Relaxed structures from a DFT study of an adlayer of atomic Ru on Ru(10-15)

They can include metastable forms and reference structures, such as a clean host or a free molecule. Learned potentials proposed many of the starting structures, and made any amorphous part.

A slab (Ru81), relaxed in rev-vdW-DF2 with the first 40 atoms held:
81
Lattice="12.5651 0 0 -1.1695 10.7792 0 0 0 22.5" pbc="T T F"
Ru 6.883 0.747 6
Ru 6.591 3.442 6
Ru 6.299 6.136 6
Ru 6.006 8.831 6
Ru 0.308 0.034 6.134
Ru 0.016 2.728 6.134
Ru -0.276 5.423 6.134
Ru -0.569 8.118 6.134
Ru 4.544 1.856 6.804
Ru 4.252 4.551 6.804
Ru 3.96 7.246 6.804
Ru 3.667 9.941 6.804
Ru 10.535 1.143 6.937
Ru 10.242 3.838 6.937
Ru 9.95 6.533 6.937
Ru 9.657 9.227 6.937
Ru 2.498 0.271 7.607
Ru 2.205 2.966 7.607
Ru 1.913 5.661 7.607
Ru 1.621 8.355 7.607
Ru 8.196 2.252 7.741
Ru 7.903 4.947 7.741
Ru 7.611 7.642 7.741
Ru 7.318 10.337 7.741
Ru 0.159 1.381 8.411
Ru -0.134 4.075 8.411
Ru -0.426 6.77 8.411
Ru -0.718 9.465 8.411
Ru 6.149 0.667 8.544
Ru 5.857 3.362 8.544
Ru 5.564 6.057 8.544
Ru 5.272 8.752 8.544
Ru 10.385 2.49 9.214
Ru 10.092 5.185 9.214
Ru 9.8 7.88 9.214
Ru 9.508 10.574 9.214
Ru 3.81 1.777 9.348
Ru 3.518 4.471 9.348
Ru 3.225 7.166 9.348
Ru 2.933 9.861 9.348
Ru 8.337 0.906 10.006
Ru 8.048 3.605 10.007
Ru 7.765 6.296 10.01
Ru 7.464 8.984 10.007
Ru 1.764 0.191 10.126
Ru 1.472 2.886 10.125
Ru 1.184 5.583 10.115
Ru 0.895 8.274 10.115
Ru 6.004 2.012 10.794
Ru 5.704 4.716 10.801
Ru 5.412 7.399 10.802
Ru 5.128 10.103 10.794
Ru 11.985 1.3 10.934
Ru 11.682 3.994 10.93
Ru 11.377 6.688 10.946
Ru 11.096 9.383 10.931
Ru 3.921 0.429 11.647
Ru 3.633 3.118 11.65
Ru 3.339 5.814 11.648
Ru 3.052 8.511 11.646
Ru 9.336 5.095 11.736
Ru 9.042 7.806 11.735
Ru 9.631 2.478 11.756
Ru 8.768 10.425 11.755
Ru 1.577 1.533 12.335
Ru 1.302 4.251 12.33
Ru 0.985 6.923 12.327
Ru 0.721 9.598 12.33
Ru 7.554 0.82 12.541
Ru 7.246 3.522 12.479
Ru 6.968 6.211 12.472
Ru 6.662 8.895 12.481
Ru 11.818 2.621 13.103
Ru 11.618 5.333 13.089
Ru 11.323 8.062 13.089
Ru 10.938 10.754 13.101
Ru 5.319 1.938 13.233
Ru 5.02 4.637 13.234
Ru 4.729 7.327 13.236
Ru 4.442 10.03 13.231
Ru 9.88 1.071 13.782

A slab (Ru84), relaxed in rev-vdW-DF2 with the first 40 atoms held:
84
Lattice="12.5651 0 0 -1.1695 10.7792 0 0 0 22.5" pbc="T T F"
Ru 6.883 0.747 6
Ru 6.591 3.442 6
Ru 6.299 6.136 6
Ru 6.006 8.831 6
Ru 0.308 0.034 6.134
Ru 0.016 2.728 6.134
Ru -0.276 5.423 6.134
Ru -0.569 8.118 6.134
Ru 4.544 1.856 6.804
Ru 4.252 4.551 6.804
Ru 3.96 7.246 6.804
Ru 3.667 9.941 6.804
Ru 10.535 1.143 6.937
Ru 10.242 3.838 6.937
Ru 9.95 6.533 6.937
Ru 9.657 9.227 6.937
Ru 2.498 0.271 7.607
Ru 2.205 2.966 7.607
Ru 1.913 5.661 7.607
Ru 1.621 8.355 7.607
Ru 8.196 2.252 7.741
Ru 7.903 4.947 7.741
Ru 7.611 7.642 7.741
Ru 7.318 10.337 7.741
Ru 0.159 1.381 8.411
Ru -0.134 4.075 8.411
Ru -0.426 6.77 8.411
Ru -0.718 9.465 8.411
Ru 6.149 0.667 8.544
Ru 5.857 3.362 8.544
Ru 5.564 6.057 8.544
Ru 5.272 8.752 8.544
Ru 10.385 2.49 9.214
Ru 10.092 5.185 9.214
Ru 9.8 7.88 9.214
Ru 9.508 10.574 9.214
Ru 3.81 1.777 9.348
Ru 3.518 4.471 9.348
Ru 3.225 7.166 9.348
Ru 2.933 9.861 9.348
Ru 8.325 0.903 10.006
Ru 8.033 3.598 10.006
Ru 7.741 6.293 10.006
Ru 7.448 8.988 10.006
Ru 1.762 0.191 10.137
Ru 1.47 2.886 10.137
Ru 1.177 5.581 10.137
Ru 0.885 8.275 10.137
Ru 5.999 2.014 10.811
Ru 5.706 4.709 10.811
Ru 5.414 7.404 10.811
Ru 5.122 10.099 10.811
Ru 11.983 1.301 10.939
Ru 11.69 3.996 10.938
Ru 11.398 6.691 10.938
Ru 11.106 9.385 10.938
Ru 3.92 0.425 11.656
Ru 9.631 2.409 11.727
Ru 3.628 3.119 11.656
Ru 9.339 5.104 11.727
Ru 3.335 5.814 11.656
Ru 9.047 7.798 11.727
Ru 3.043 8.509 11.656
Ru 8.754 10.493 11.727
Ru 1.599 1.536 12.35
Ru 1.307 4.231 12.35
Ru 1.014 6.926 12.35
Ru 0.722 9.62 12.35
Ru 7.547 0.819 12.561
Ru 7.255 3.514 12.562
Ru 6.963 6.209 12.562
Ru 6.67 8.903 12.562
Ru 11.797 2.643 13.133
Ru 11.504 5.338 13.133
Ru 11.212 8.033 13.132
Ru 10.92 10.728 13.133
Ru 5.307 1.94 13.241
Ru 5.015 4.634 13.241
Ru 4.723 7.329 13.241
Ru 4.43 10.024 13.241
Ru 9.838 1.069 13.875
Ru 9.547 3.764 13.874
Ru 9.255 6.458 13.874
Ru 8.963 9.153 13.874

A slab (Ru84), relaxed in rev-vdW-DF2 with the first 40 atoms held:
84
Lattice="12.5651 0 0 -1.1695 10.7792 0 0 0 22.5" pbc="T T F"
Ru 6.883 0.747 6
Ru 6.591 3.442 6
Ru 6.299 6.136 6
Ru 6.006 8.831 6
Ru 0.308 0.034 6.134
Ru 0.016 2.728 6.134
Ru -0.276 5.423 6.134
Ru -0.569 8.118 6.134
Ru 4.544 1.856 6.804
Ru 4.252 4.551 6.804
Ru 3.96 7.246 6.804
Ru 3.667 9.941 6.804
Ru 10.535 1.143 6.937
Ru 10.242 3.838 6.937
Ru 9.95 6.533 6.937
Ru 9.657 9.227 6.937
Ru 2.498 0.271 7.607
Ru 2.205 2.966 7.607
Ru 1.913 5.661 7.607
Ru 1.621 8.355 7.607
Ru 8.196 2.252 7.741
Ru 7.903 4.947 7.741
Ru 7.611 7.642 7.741
Ru 7.318 10.337 7.741
Ru 0.159 1.381 8.411
Ru -0.134 4.075 8.411
Ru -0.426 6.77 8.411
Ru -0.718 9.465 8.411
Ru 6.149 0.667 8.544
Ru 5.857 3.362 8.544
Ru 5.564 6.057 8.544
Ru 5.272 8.752 8.544
Ru 10.385 2.49 9.214
Ru 10.092 5.185 9.214
Ru 9.8 7.88 9.214
Ru 9.508 10.574 9.214
Ru 3.81 1.777 9.348
Ru 3.518 4.471 9.348
Ru 3.225 7.166 9.348
Ru 2.933 9.861 9.348
Ru 8.339 0.9 10.006
Ru 8.017 3.597 10.008
Ru 7.753 6.3 10.006
Ru 7.466 8.989 10.014
Ru 1.756 0.189 10.141
Ru 1.463 2.884 10.133
Ru 1.172 5.584 10.139
Ru 0.888 8.277 10.134
Ru 6 2.003 10.808
Ru 5.706 4.72 10.81
Ru 5.414 7.396 10.805
Ru 5.123 10.108 10.805
Ru 11.985 1.306 10.942
Ru 11.704 3.992 10.921
Ru 11.395 6.686 10.937
Ru 11.095 9.384 10.949
Ru 3.916 0.415 11.643
Ru 3.685 3.126 11.56
Ru 3.334 5.83 11.642
Ru 9.621 2.43 11.722
Ru 9.341 5.084 11.715
Ru 3.046 8.505 11.656
Ru 9.041 7.847 11.752
Ru 8.758 10.445 11.752
Ru 1.589 1.471 12.435
Ru 1.308 4.274 12.422
Ru 0.983 6.926 12.352
Ru 0.73 9.626 12.353
Ru 6.662 8.903 12.499
Ru 7.576 0.81 12.556
Ru 7.239 3.509 12.588
Ru 6.984 6.224 12.557
Ru 11.787 2.662 13.139
Ru 11.531 5.312 13.118
Ru 11.241 7.998 13.114
Ru 10.949 10.764 13.118
Ru 4.728 7.312 13.233
Ru 4.429 10.043 13.229
Ru 5.227 1.948 13.253
Ru 4.94 4.612 13.252
Ru 9.836 1.099 13.853
Ru 2.913 3.014 13.922
Ru 9.548 3.777 13.859
Ru 9.259 6.426 13.85

A slab (Ru88), relaxed in rev-vdW-DF2 with the first 40 atoms held:
88
Lattice="12.5651 0 0 -1.1695 10.7792 0 0 0 22.5" pbc="T T F"
Ru 6.883 0.747 6
Ru 6.591 3.442 6
Ru 6.299 6.136 6
Ru 6.006 8.831 6
Ru 0.308 0.034 6.134
Ru 0.016 2.728 6.134
Ru -0.276 5.423 6.134
Ru -0.569 8.118 6.134
Ru 4.544 1.856 6.804
Ru 4.252 4.551 6.804
Ru 3.96 7.246 6.804
Ru 3.667 9.941 6.804
Ru 10.535 1.143 6.937
Ru 10.242 3.838 6.937
Ru 9.95 6.533 6.937
Ru 9.657 9.227 6.937
Ru 2.498 0.271 7.607
Ru 2.205 2.966 7.607
Ru 1.913 5.661 7.607
Ru 1.621 8.355 7.607
Ru 8.196 2.252 7.741
Ru 7.903 4.947 7.741
Ru 7.611 7.642 7.741
Ru 7.318 10.337 7.741
Ru 0.159 1.381 8.411
Ru -0.134 4.075 8.411
Ru -0.426 6.77 8.411
Ru -0.718 9.465 8.411
Ru 6.149 0.667 8.544
Ru 5.857 3.362 8.544
Ru 5.564 6.057 8.544
Ru 5.272 8.752 8.544
Ru 10.385 2.49 9.214
Ru 10.092 5.185 9.214
Ru 9.8 7.88 9.214
Ru 9.508 10.574 9.214
Ru 3.81 1.777 9.348
Ru 3.518 4.471 9.348
Ru 3.225 7.166 9.348
Ru 2.933 9.861 9.348
Ru 8.327 0.903 10.013
Ru 8.035 3.598 10.013
Ru 7.742 6.293 10.013
Ru 7.45 8.988 10.013
Ru 1.756 0.192 10.143
Ru 1.464 2.886 10.143
Ru 1.171 5.581 10.143
Ru 0.879 8.276 10.143
Ru 5.992 2.014 10.808
Ru 5.699 4.709 10.808
Ru 5.407 7.404 10.808
Ru 5.115 10.099 10.808
Ru 11.983 1.3 10.933
Ru 11.691 3.995 10.933
Ru 11.399 6.69 10.933
Ru 11.106 9.384 10.933
Ru 3.959 0.43 11.62
Ru 3.667 3.125 11.62
Ru 3.374 5.82 11.62
Ru 3.082 8.514 11.62
Ru 9.624 2.408 11.738
Ru 9.331 5.103 11.738
Ru 9.039 7.798 11.738
Ru 8.747 10.492 11.738
Ru 1.59 1.538 12.451
Ru 1.297 4.232 12.451
Ru 1.005 6.927 12.451
Ru 0.713 9.622 12.451
Ru 7.585 0.824 12.569
Ru 7.292 3.518 12.569
Ru 7 6.213 12.569
Ru 6.708 8.908 12.569
Ru 11.8 2.643 13.135
Ru 11.507 5.338 13.135
Ru 11.215 8.032 13.135
Ru 10.922 10.727 13.135
Ru 5.226 1.932 13.278
Ru 4.934 4.627 13.278
Ru 4.641 7.321 13.278
Ru 4.349 10.016 13.278
Ru 9.836 1.068 13.891
Ru 9.544 3.763 13.891
Ru 9.251 6.458 13.891
Ru 8.959 9.153 13.891
Ru 3.28 0.356 14.036
Ru 2.988 3.052 14.036
Ru 2.696 5.745 14.036
Ru 2.403 8.442 14.036

A slab (Ru88), relaxed in rev-vdW-DF2 with the first 40 atoms held:
88
Lattice="12.5651 0 0 -1.1695 10.7792 0 0 0 22.5" pbc="T T F"
Ru 6.883 0.747 6
Ru 6.591 3.442 6
Ru 6.299 6.136 6
Ru 6.006 8.831 6
Ru 0.308 0.034 6.134
Ru 0.016 2.728 6.134
Ru -0.276 5.423 6.134
Ru -0.569 8.118 6.134
Ru 4.544 1.856 6.804
Ru 4.252 4.551 6.804
Ru 3.96 7.246 6.804
Ru 3.667 9.941 6.804
Ru 10.535 1.143 6.937
Ru 10.242 3.838 6.937
Ru 9.95 6.533 6.937
Ru 9.657 9.227 6.937
Ru 2.498 0.271 7.607
Ru 2.205 2.966 7.607
Ru 1.913 5.661 7.607
Ru 1.621 8.355 7.607
Ru 8.196 2.252 7.741
Ru 7.903 4.947 7.741
Ru 7.611 7.642 7.741
Ru 7.318 10.337 7.741
Ru 0.159 1.381 8.411
Ru -0.134 4.075 8.411
Ru -0.426 6.77 8.411
Ru -0.718 9.465 8.411
Ru 6.149 0.667 8.544
Ru 5.857 3.362 8.544
Ru 5.564 6.057 8.544
Ru 5.272 8.752 8.544
Ru 10.385 2.49 9.214
Ru 10.092 5.185 9.214
Ru 9.8 7.88 9.214
Ru 9.508 10.574 9.214
Ru 3.81 1.777 9.348
Ru 3.518 4.471 9.348
Ru 3.225 7.166 9.348
Ru 2.933 9.861 9.348
Ru 8.329 0.903 10.007
Ru 8.037 3.598 10.007
Ru 7.744 6.293 10.007
Ru 7.452 8.988 10.007
Ru 1.77 0.192 10.141
Ru 1.477 2.887 10.141
Ru 1.185 5.582 10.141
Ru 0.892 8.277 10.141
Ru 5.982 2.013 10.794
Ru 5.689 4.707 10.794
Ru 5.397 7.402 10.794
Ru 5.105 10.097 10.794
Ru 11.986 1.301 10.954
Ru 11.693 3.996 10.954
Ru 11.401 6.691 10.954
Ru 11.109 9.386 10.954
Ru 3.912 0.424 11.67
Ru 9.655 2.412 11.73
Ru 3.62 3.119 11.67
Ru 9.363 5.106 11.73
Ru 3.328 5.814 11.67
Ru 9.071 7.801 11.73
Ru 3.035 8.509 11.67
Ru 8.778 10.496 11.73
Ru 1.592 1.536 12.357
Ru 1.3 4.231 12.357
Ru 1.007 6.926 12.357
Ru 0.715 9.62 12.358
Ru 7.583 0.823 12.562
Ru 7.292 3.518 12.561
Ru 6.999 6.213 12.562
Ru 6.706 8.908 12.563
Ru 11.839 2.649 13.149
Ru 11.547 5.343 13.149
Ru 11.255 8.038 13.149
Ru 10.962 10.733 13.149
Ru 5.309 1.939 13.259
Ru 5.017 4.634 13.26
Ru 4.724 7.328 13.259
Ru 4.432 10.023 13.259
Ru 9.78 1.06 13.921
Ru 9.489 3.756 13.921
Ru 9.197 6.452 13.92
Ru 8.903 9.146 13.921
Ru 7.567 2.186 14.705
Ru 7.275 4.879 14.705
Ru 6.984 7.572 14.705
Ru 6.692 10.27 14.705

A slab (Ru92), relaxed in rev-vdW-DF2 with the first 40 atoms held:
92
Lattice="12.5651 0 0 -1.1695 10.7792 0 0 0 22.5" pbc="T T F"
Ru 6.883 0.747 6
Ru 6.591 3.442 6
Ru 6.299 6.136 6
Ru 6.006 8.831 6
Ru 0.308 0.034 6.134
Ru 0.016 2.728 6.134
Ru -0.276 5.423 6.134
Ru -0.569 8.118 6.134
Ru 4.544 1.856 6.804
Ru 4.252 4.551 6.804
Ru 3.96 7.246 6.804
Ru 3.667 9.941 6.804
Ru 10.535 1.143 6.937
Ru 10.242 3.838 6.937
Ru 9.95 6.533 6.937
Ru 9.657 9.227 6.937
Ru 2.498 0.271 7.607
Ru 2.205 2.966 7.607
Ru 1.913 5.661 7.607
Ru 1.621 8.355 7.607
Ru 8.196 2.252 7.741
Ru 7.903 4.947 7.741
Ru 7.611 7.642 7.741
Ru 7.318 10.337 7.741
Ru 0.159 1.381 8.411
Ru -0.134 4.075 8.411
Ru -0.426 6.77 8.411
Ru -0.718 9.465 8.411
Ru 6.149 0.667 8.544
Ru 5.857 3.362 8.544
Ru 5.564 6.057 8.544
Ru 5.272 8.752 8.544
Ru 10.385 2.49 9.214
Ru 10.092 5.185 9.214
Ru 9.8 7.88 9.214
Ru 9.508 10.574 9.214
Ru 3.81 1.777 9.348
Ru 3.518 4.471 9.348
Ru 3.225 7.166 9.348
Ru 2.933 9.861 9.348
Ru 8.333 0.904 10.001
Ru 8.041 3.599 10.001
Ru 7.748 6.293 10.001
Ru 7.456 8.988 10.001
Ru 1.761 0.192 10.141
Ru 1.469 2.886 10.142
Ru 1.176 5.581 10.142
Ru 0.884 8.276 10.142
Ru 5.977 2.013 10.807
Ru 5.684 4.708 10.807
Ru 5.392 7.403 10.807
Ru 5.099 10.097 10.807
Ru 11.982 1.3 10.954
Ru 11.69 3.994 10.954
Ru 11.397 6.689 10.954
Ru 11.105 9.384 10.954
Ru 3.954 0.429 11.632
Ru 3.662 3.124 11.632
Ru 3.369 5.819 11.633
Ru 3.077 8.514 11.632
Ru 9.634 2.409 11.736
Ru 9.342 5.104 11.736
Ru 9.05 7.799 11.736
Ru 8.757 10.493 11.736
Ru 7.601 0.826 12.548
Ru 1.586 1.536 12.456
Ru 7.309 3.521 12.549
Ru 1.294 4.23 12.457
Ru 7.017 6.215 12.547
Ru 1.001 6.925 12.457
Ru 6.724 8.911 12.548
Ru 0.709 9.621 12.457
Ru 11.825 2.646 13.155
Ru 11.533 5.34 13.155
Ru 11.24 8.035 13.155
Ru 10.948 10.73 13.155
Ru 5.219 1.93 13.355
Ru 4.927 4.625 13.357
Ru 4.634 7.32 13.357
Ru 4.342 10.015 13.355
Ru 9.753 1.059 13.941
Ru 9.46 3.754 13.941
Ru 9.169 6.449 13.941
Ru 8.875 9.143 13.942
Ru 3.268 0.356 14.045
Ru 2.974 3.05 14.044
Ru 2.683 5.745 14.045
Ru 2.39 8.44 14.044
Ru 7.524 2.18 14.688
Ru 7.231 4.878 14.688
Ru 6.936 7.569 14.688
Ru 6.646 10.267 14.688

A slab (Ru92), relaxed in rev-vdW-DF2 with the first 40 atoms held:
92
Lattice="12.5651 0 0 -1.1695 10.7792 0 0 0 22.5" pbc="T T F"
Ru 6.883 0.747 6
Ru 6.591 3.442 6
Ru 6.299 6.136 6
Ru 6.006 8.831 6
Ru 0.308 0.034 6.134
Ru 0.016 2.728 6.134
Ru -0.276 5.423 6.134
Ru -0.569 8.118 6.134
Ru 4.544 1.856 6.804
Ru 4.252 4.551 6.804
Ru 3.96 7.246 6.804
Ru 3.667 9.941 6.804
Ru 10.535 1.143 6.937
Ru 10.242 3.838 6.937
Ru 9.95 6.533 6.937
Ru 9.657 9.227 6.937
Ru 2.498 0.271 7.607
Ru 2.205 2.966 7.607
Ru 1.913 5.661 7.607
Ru 1.621 8.355 7.607
Ru 8.196 2.252 7.741
Ru 7.903 4.947 7.741
Ru 7.611 7.642 7.741
Ru 7.318 10.337 7.741
Ru 0.159 1.381 8.411
Ru -0.134 4.075 8.411
Ru -0.426 6.77 8.411
Ru -0.718 9.465 8.411
Ru 6.149 0.667 8.544
Ru 5.857 3.362 8.544
Ru 5.564 6.057 8.544
Ru 5.272 8.752 8.544
Ru 10.385 2.49 9.214
Ru 10.092 5.185 9.214
Ru 9.8 7.88 9.214
Ru 9.508 10.574 9.214
Ru 3.81 1.777 9.348
Ru 3.518 4.471 9.348
Ru 3.225 7.166 9.348
Ru 2.933 9.861 9.348
Ru 8.33 0.902 10.01
Ru 8.035 3.598 10.012
Ru 7.736 6.296 10.005
Ru 7.452 8.986 10.015
Ru 1.766 0.184 10.139
Ru 1.477 2.88 10.131
Ru 1.181 5.589 10.128
Ru 0.885 8.285 10.131
Ru 5.985 2.013 10.812
Ru 5.694 4.715 10.817
Ru 5.409 7.402 10.815
Ru 5.117 10.094 10.808
Ru 11.975 1.298 10.948
Ru 11.671 3.993 10.935
Ru 11.395 6.69 10.941
Ru 11.108 9.386 10.948
Ru 3.964 0.429 11.625
Ru 3.666 3.122 11.614
Ru 3.368 5.822 11.621
Ru 3.077 8.517 11.634
Ru 9.634 2.404 11.738
Ru 9.335 5.105 11.73
Ru 9.035 7.791 11.742
Ru 8.753 10.496 11.729
Ru 1.63 1.536 12.39
Ru 1.335 4.233 12.387
Ru 1.047 6.941 12.391
Ru 0.703 9.615 12.449
Ru 7.59 0.762 12.6
Ru 7.282 3.574 12.591
Ru 6.981 6.201 12.578
Ru 6.683 8.91 12.571
Ru 11.779 2.658 13.241
Ru 11.5 5.336 13.237
Ru 11.206 8.07 13.211
Ru 10.945 10.688 13.224
Ru 4.949 4.638 13.301
Ru 4.653 7.333 13.292
Ru 4.371 10.01 13.296
Ru 5.235 1.924 13.356
Ru 9.773 1.081 13.924
Ru 9.469 3.729 13.923
Ru 9.269 6.451 13.905
Ru 8.984 9.163 13.889
Ru 3.211 0.358 14.051
Ru 2.875 3.039 14.076
Ru 2.579 5.727 14.074
Ru 2.328 8.427 14.06
Ru 7.562 2.183 14.625
Ru 0.899 1.527 14.79
Ru 0.644 4.166 14.785
Ru 0.331 6.806 14.797

A slab (Ru96), relaxed in rev-vdW-DF2 with the first 40 atoms held:
96
Lattice="12.5651 0 0 -1.1695 10.7792 0 0 0 22.5" pbc="T T F"
Ru 6.883 0.747 6
Ru 6.591 3.442 6
Ru 6.299 6.136 6
Ru 6.006 8.831 6
Ru 0.308 0.034 6.134
Ru 0.016 2.728 6.134
Ru -0.276 5.423 6.134
Ru -0.569 8.118 6.134
Ru 4.544 1.856 6.804
Ru 4.252 4.551 6.804
Ru 3.96 7.246 6.804
Ru 3.667 9.941 6.804
Ru 10.535 1.143 6.937
Ru 10.242 3.838 6.937
Ru 9.95 6.533 6.937
Ru 9.657 9.227 6.937
Ru 2.498 0.271 7.607
Ru 2.205 2.966 7.607
Ru 1.913 5.661 7.607
Ru 1.621 8.355 7.607
Ru 8.196 2.252 7.741
Ru 7.903 4.947 7.741
Ru 7.611 7.642 7.741
Ru 7.318 10.337 7.741
Ru 0.159 1.381 8.411
Ru -0.134 4.075 8.411
Ru -0.426 6.77 8.411
Ru -0.718 9.465 8.411
Ru 6.149 0.667 8.544
Ru 5.857 3.362 8.544
Ru 5.564 6.057 8.544
Ru 5.272 8.752 8.544
Ru 10.385 2.49 9.214
Ru 10.092 5.185 9.214
Ru 9.8 7.88 9.214
Ru 9.508 10.574 9.214
Ru 3.81 1.777 9.348
Ru 3.518 4.471 9.348
Ru 3.225 7.166 9.348
Ru 2.933 9.861 9.348
Ru 8.333 0.903 10.022
Ru 8.04 3.598 10.022
Ru 7.748 6.293 10.022
Ru 7.455 8.988 10.022
Ru 1.769 0.192 10.133
Ru 1.476 2.887 10.133
Ru 1.184 5.582 10.133
Ru 0.892 8.277 10.133
Ru 6 2.015 10.817
Ru 5.708 4.71 10.817
Ru 5.415 7.405 10.817
Ru 5.123 10.1 10.817
Ru 11.983 1.301 10.936
Ru 11.691 3.995 10.936
Ru 11.398 6.69 10.936
Ru 11.106 9.385 10.936
Ru 3.962 0.43 11.624
Ru 3.67 3.124 11.624
Ru 3.377 5.819 11.624
Ru 3.085 8.514 11.624
Ru 9.617 2.406 11.736
Ru 9.324 5.101 11.736
Ru 9.032 7.796 11.735
Ru 8.74 10.491 11.735
Ru 1.628 1.541 12.404
Ru 1.336 4.236 12.404
Ru 1.043 6.931 12.404
Ru 0.751 9.625 12.403
Ru 7.566 0.821 12.58
Ru 7.274 3.516 12.58
Ru 6.981 6.21 12.58
Ru 6.689 8.905 12.581
Ru 11.828 2.647 13.214
Ru 11.536 5.341 13.213
Ru 11.243 8.036 13.213
Ru 10.95 10.731 13.213
Ru 5.241 1.932 13.303
Ru 4.949 4.627 13.303
Ru 4.657 7.322 13.303
Ru 4.364 10.017 13.303
Ru 9.843 1.068 13.983
Ru 9.551 3.763 13.983
Ru 9.258 6.458 13.983
Ru 8.965 9.152 13.982
Ru 3.203 0.348 14.089
Ru 2.911 3.043 14.089
Ru 2.618 5.738 14.089
Ru 2.326 8.433 14.089
Ru 0.863 1.456 14.867
Ru 0.57 4.151 14.867
Ru 0.277 6.846 14.867
Ru -0.015 9.54 14.867
Ru 11.192 2.576 15.615
Ru 10.899 5.272 15.615
Ru 10.609 7.967 15.615
Ru 10.316 10.66 15.616

A slab (Ru96), relaxed in rev-vdW-DF2 with the first 40 atoms held:
96
Lattice="12.5651 0 0 -1.1695 10.7792 0 0 0 22.5" pbc="T T F"
Ru 6.883 0.747 6
Ru 6.591 3.442 6
Ru 6.299 6.136 6
Ru 6.006 8.831 6
Ru 0.308 0.034 6.134
Ru 0.016 2.728 6.134
Ru -0.276 5.423 6.134
Ru -0.569 8.118 6.134
Ru 4.544 1.856 6.804
Ru 4.252 4.551 6.804
Ru 3.96 7.246 6.804
Ru 3.667 9.941 6.804
Ru 10.535 1.143 6.937
Ru 10.242 3.838 6.937
Ru 9.95 6.533 6.937
Ru 9.657 9.227 6.937
Ru 2.498 0.271 7.607
Ru 2.205 2.966 7.607
Ru 1.913 5.661 7.607
Ru 1.621 8.355 7.607
Ru 8.196 2.252 7.741
Ru 7.903 4.947 7.741
Ru 7.611 7.642 7.741
Ru 7.318 10.337 7.741
Ru 0.159 1.381 8.411
Ru -0.134 4.075 8.411
Ru -0.426 6.77 8.411
Ru -0.718 9.465 8.411
Ru 6.149 0.667 8.544
Ru 5.857 3.362 8.544
Ru 5.564 6.057 8.544
Ru 5.272 8.752 8.544
Ru 10.385 2.49 9.214
Ru 10.092 5.185 9.214
Ru 9.8 7.88 9.214
Ru 9.508 10.574 9.214
Ru 3.81 1.777 9.348
Ru 3.518 4.471 9.348
Ru 3.225 7.166 9.348
Ru 2.933 9.861 9.348
Ru 8.34 0.905 10.003
Ru 8.035 3.603 10.003
Ru 7.747 6.291 10.003
Ru 7.465 8.986 10.003
Ru 1.761 0.191 10.13
Ru 1.474 2.888 10.131
Ru 1.178 5.58 10.13
Ru 0.898 8.277 10.143
Ru 5.982 2.02 10.802
Ru 5.693 4.707 10.809
Ru 5.4 7.396 10.806
Ru 5.097 10.096 10.805
Ru 11.976 1.305 10.951
Ru 11.682 3.997 10.951
Ru 11.392 6.689 10.956
Ru 11.103 9.381 10.956
Ru 3.944 0.436 11.618
Ru 3.662 3.123 11.624
Ru 3.362 5.82 11.63
Ru 3.08 8.51 11.625
Ru 9.633 2.409 11.736
Ru 9.34 5.1 11.748
Ru 9.047 7.797 11.745
Ru 8.762 10.493 11.723
Ru 1.618 1.544 12.412
Ru 1.322 4.225 12.419
Ru 1.041 6.934 12.412
Ru 0.75 9.624 12.407
Ru 7.6 0.814 12.539
Ru 6.726 8.925 12.546
Ru 7.277 3.55 12.584
Ru 7.004 6.172 12.577
Ru 10.943 10.728 13.248
Ru 5.258 1.931 13.345
Ru 11.8 2.653 13.254
Ru 4.959 4.639 13.306
Ru 11.532 5.341 13.255
Ru 11.213 8.029 13.255
Ru 4.705 7.245 13.38
Ru 4.38 10.107 13.384
Ru 9.771 1.066 13.944
Ru 9.479 3.71 13.932
Ru 9.207 6.483 13.935
Ru 8.885 9.153 13.944
Ru 3.163 0.355 14.087
Ru 2.881 3.036 14.079
Ru 2.576 5.729 14.093
Ru 2.289 8.433 14.156
Ru 7.533 2.136 14.691
Ru 6.881 7.639 14.692
Ru 6.596 10.234 14.701
Ru 0.933 1.474 14.831
Ru 0.645 4.154 14.844
Ru 0.355 6.863 14.84
Ru 0.066 9.548 14.832
Ru 4.602 8.68 15.379
